Relaxed crystal structures

NaBa4B3P6 (Im-3m), relaxed in r2SCAN:
{"group": "Im-3m", "cell": {"a": 9.319}, "sites": [["Na", "2a", 0, 0, 0], ["Ba", "8c", 0.25, 0.25, 0.25], ["B", "6b", 0, 0.5, 0.5], ["P", "12e", 0.3103, 0, 0]]}

NaBa4Al3N6 (Im-3m), relaxed in r2SCAN:
{"group": "Im-3m", "cell": {"a": 8.416}, "sites": [["Na", "2a", 0, 0, 0], ["Ba", "8c", 0.25, 0.25, 0.25], ["Al", "6b", 0, 0.5, 0.5], ["N", "12e", 0.2958, 0, 0]]}

KBa4B3P6 (Im-3m), relaxed in r2SCAN:
{"group": "Im-3m", "cell": {"a": 9.497}, "sites": [["K", "2a", 0, 0, 0], ["Ba", "8c", 0.25, 0.25, 0.25], ["B", "6b", 0, 0.5, 0.5], ["P", "12e", 0.3144, 0, 0]]}

LiCa4Al3N6 (C2), relaxed in r2SCAN:
{"group": "C2", "cell": {"a": 5.575, "b": 9.812, "c": 6.707, "beta": 98.91}, "sites": [["Li", "2b", 0, 0.75, 0.5], ["Al", "2b", 0, 0.2293, 0.5], ["Al", "4c", 0.1236, -0.0139, 0.1791], ["Ca", "2a", 0, 0.3013, 0], ["Ca", "2a", 0, 0.6741, 0], ["Ca", "4c", 0.6755, -0.01, 0.3823], ["N", "4c", 0.2145, 0.1398, 0.339], ["N", "4c", 0.2773, 0.8371, 0.3228], ["N", "4c", 0.2167, -0.0132, 0.9224]]}

RbBa4B3N6 (Im-3m), relaxed in r2SCAN:
{"group": "Im-3m", "cell": {"a": 8.144}, "sites": [["Rb", "2a", 0, 0, 0], ["Ba", "8c", 0.25, 0.25, 0.25], ["B", "6b", 0, 0.5, 0.5], ["N", "12e", 0.3351, 0, 0]]}
